Relaxed crystal structures

RbPaO3 (Pm-3m), no spin, relaxed in r2SCAN+rVV10:
{"group": "Pm-3m", "cell": {"a": 4.369}, "sites": [["Rb", "1a", 0, 0, 0], ["Pa", "1b", 0.5, 0.5, 0.5], ["O", "3c", 0, 0.5, 0.5]]}

KPaO3 (Pnma), relaxed in r2SCAN+rVV10:
{"group": "Pnma", "cell": {"a": 6.125, "b": 8.651, "c": 6.132}, "sites": [["K", "4c", 0.0045, 0.25, 0.9988], ["Pa", "4b", 0, 0, 0.5], ["O", "4c", 0.4979, 0.25, 0.0384], ["O", "8d", 0.2624, 0.0195, 0.7376]]}

Cs2K8U5O20 (I4/m), relaxed in r2SCAN+rVV10:
{"group": "I4/m", "cell": {"a": 9.69, "c": 13.531}, "sites": [["K", "16i", 0.1975, 0.3999, 0.3495], ["Cs", "4e", 0, 0, 0.3425], ["U", "2a", 0, 0, 0], ["U", "8h", 0.1972, 0.3986, 0], ["O", "8h", 0.0939, 0.2029, 0], ["O", "8h", 0.2915, 0.6039, 0], ["O", "4c", 0, 0.5, 0], ["O", "4e", 0, 0, 0.1407], ["O", "16i", 0.1927, 0.397, 0.1431]]}

Cs2K8U5O20 (P-1), no spin, relaxed in r2SCAN+rVV10:
{"group": "P-1", "cell": {"a": 9.673, "b": 9.691, "c": 9.568, "alpha": 58.84, "beta": 60.84, "gamma": 89.74}, "sites": [["K", "2i", 0.8455, 0.0515, 0.6994], ["K", "2i", 0.2423, 0.8435, 0.6984], ["K", "2i", 0.4592, 0.2584, 0.6967], ["K", "2i", 0.0428, 0.4572, 0.698], ["Cs", "2i", 0.6565, 0.6605, 0.6772], ["U", "1a", 0, 0, 0], ["U", "2i", 0.1995, 0.3996, 0.9973], ["U", "2i", 0.5975, 0.191, 0.0116], ["O", "2i", 0.0933, 0.1991, 1.006], ["O", "2i", 0.7737, 0.0678, 0.0531], ["O", "2i", 0.2973, 0.6091, -0.0113], ["O", "2i", 0.402, 0.297, -0.0078], ["O", "1c", 0, 0.5, 0], ["O", "1d", 0.5, 0, 0], ["O", "2i", 0.9015, 0.8389, 0.2764], ["O", "2i", 0.0593, 0.2558, 0.2842], ["O", "2i", 0.4436, 0.0453, 0.2967], ["O", "2i", 0.6697, 0.4596, 0.29], ["O", "2i", 0.2489, 0.6716, 0.2741]]}

Cs2K8U5O20 (Pmmn), relaxed in r2SCAN+rVV10:
{"group": "Pmmn", "origin": 2, "cell": {"a": 4.332, "b": 13.524, "c": 21.675}, "sites": [["Cs", "4e", 0.25, 0.5936, 0.0499], ["K", "4e", 0.25, 0.5988, 0.2523], ["K", "4e", 0.25, 0.5983, 0.4501], ["K", "4e", 0.25, 0.5981, 0.6483], ["K", "4e", 0.25, 0.5998, 0.8444], ["U", "2a", 0.25, 0.25, 0.0542], ["U", "2a", 0.25, 0.25, 0.2527], ["U", "2a", 0.25, 0.25, 0.451], ["U", "2a", 0.25, 0.25, 0.6493], ["U", "2a", 0.25, 0.25, 0.8476], ["O", "4e", 0.25, 0.3902, 0.0576], ["O", "4e", 0.25, 0.3937, 0.2526], ["O", "4e", 0.25, 0.3935, 0.4509], ["O", "4e", 0.25, 0.3935, 0.6491], ["O", "4e", 0.25, 0.3927, 0.845], ["O", "2a", 0.25, 0.25, 0.1541], ["O", "2a", 0.25, 0.25, 0.3518], ["O", "2a", 0.25, 0.25, 0.5501], ["O", "2a", 0.25, 0.25, 0.7484], ["O", "2a", 0.25, 0.25, 0.9502], ["O", "2b", 0.25, 0.75, 0.9425], ["O", "2b", 0.25, 0.75, 0.7472], ["O", "2b", 0.25, 0.75, 0.5491], ["O", "2b", 0.25, 0.75, 0.3509], ["O", "2b", 0.25, 0.75, 0.1552]]}

Cs2K8U5O20 (C2/m), no spin, relaxed in r2SCAN+rVV10:
{"group": "C2/m", "cell": {"a": 14.088, "b": 4.339, "c": 21.65, "beta": 107.56}, "sites": [["Cs", "4i", 0.6612, 0, 0.0264], ["K", "4i", 0.6644, 0, 0.2344], ["K", "4i", 0.6551, 0, 0.433], ["K", "4i", 0.6444, 0, 0.629], ["K", "4i", 0.6373, 0, 0.825], ["U", "4i", 0.0153, 0, 0.1054], ["U", "4i", 0.0113, 0, 0.3032], ["U", "2c", 0, 0, 0.5], ["O", "2a", 0, 0, 0], ["O", "4i", 0.0249, 0, 0.2067], ["O", "4i", 0.0003, 0, 0.4004], ["O", "4i", 0.515, 0, 0.1078], ["O", "4i", 0.5109, 0, 0.3032], ["O", "2d", 0, 0.5, 0.5], ["O", "4i", 0.1584, 0, 0.1297], ["O", "4i", 0.1549, 0, 0.3374], ["O", "4i", 0.1438, 0, 0.5285], ["O", "4i", 0.1328, 0, 0.731], ["O", "4i", 0.1264, 0, 0.9138]]}

Cs2K8U5O20 (C2/m), relaxed in r2SCAN+rVV10:
{"group": "C2/m", "cell": {"a": 14.087, "b": 4.338, "c": 21.65, "beta": 107.55}, "sites": [["Cs", "4i", 0.6612, 0, 0.0265], ["K", "4i", 0.6643, 0, 0.2344], ["K", "4i", 0.6551, 0, 0.433], ["K", "4i", 0.6444, 0, 0.629], ["K", "4i", 0.6374, 0, 0.8249], ["U", "4i", 0.0152, 0, 0.1053], ["U", "4i", 0.0113, 0, 0.3032], ["U", "2c", 0, 0, 0.5], ["O", "2a", 0, 0, 0], ["O", "4i", 0.0246, 0, 0.2067], ["O", "4i", 0.0006, 0, 0.4005], ["O", "4i", 0.5149, 0, 0.1077], ["O", "4i", 0.511, 0, 0.3032], ["O", "2d", 0, 0.5, 0.5], ["O", "4i", 0.1583, 0, 0.1297], ["O", "4i", 0.155, 0, 0.3372], ["O", "4i", 0.1438, 0, 0.5287], ["O", "4i", 0.1328, 0, 0.7308], ["O", "4i", 0.1265, 0, 0.9139]]}

Cs2K8U5O20 (C2/m), relaxed in r2SCAN:
{"group": "C2/m", "cell": {"a": 14.206, "b": 4.356, "c": 21.747, "beta": 107.55}, "sites": [["Cs", "4i", 0.6609, 0, 0.027], ["K", "4i", 0.663, 0, 0.2343], ["K", "4i", 0.6547, 0, 0.4327], ["K", "4i", 0.6443, 0, 0.6288], ["K", "4i", 0.6374, 0, 0.8248], ["U", "4i", 0.0144, 0, 0.1052], ["U", "4i", 0.0107, 0, 0.3031], ["U", "2c", 0, 0, 0.5], ["O", "2a", 0, 0, 0], ["O", "4i", 0.023, 0, 0.2065], ["O", "4i", 0.0008, 0, 0.4006], ["O", "4i", 0.5142, 0, 0.1076], ["O", "4i", 0.5105, 0, 0.3032], ["O", "2d", 0, 0.5, 0.5], ["O", "4i", 0.1562, 0, 0.1299], ["O", "4i", 0.1532, 0, 0.3366], ["O", "4i", 0.1425, 0, 0.5286], ["O", "4i", 0.132, 0, 0.7303], ["O", "4i", 0.1261, 0, 0.9144]]}

Cs2K8U5O20 (I4/mmm), relaxed in r2SCAN+rVV10:
{"group": "I4/mmm", "cell": {"a": 4.336, "c": 67.214}, "sites": [["Cs", "4e", 0, 0, 0.2702], ["K", "4e", 0, 0, 0.068], ["K", "4e", 0, 0, 0.1266], ["K", "4e", 0, 0, 0.3345], ["K", "4e", 0, 0, 0.4707], ["U", "2a", 0, 0, 0], ["U", "4e", 0, 0, 0.1946], ["U", "4e", 0, 0, 0.4027], ["O", "4e", 0, 0, 0.0286], ["O", "4e", 0, 0, 0.1659], ["O", "4e", 0, 0, 0.2234], ["O", "4e", 0, 0, 0.374], ["O", "4e", 0, 0, 0.4313], ["O", "4c", 0, 0.5, 0], ["O", "8g", 0, 0.5, 0.0973], ["O", "8g", 0, 0.5, 0.1945]]}
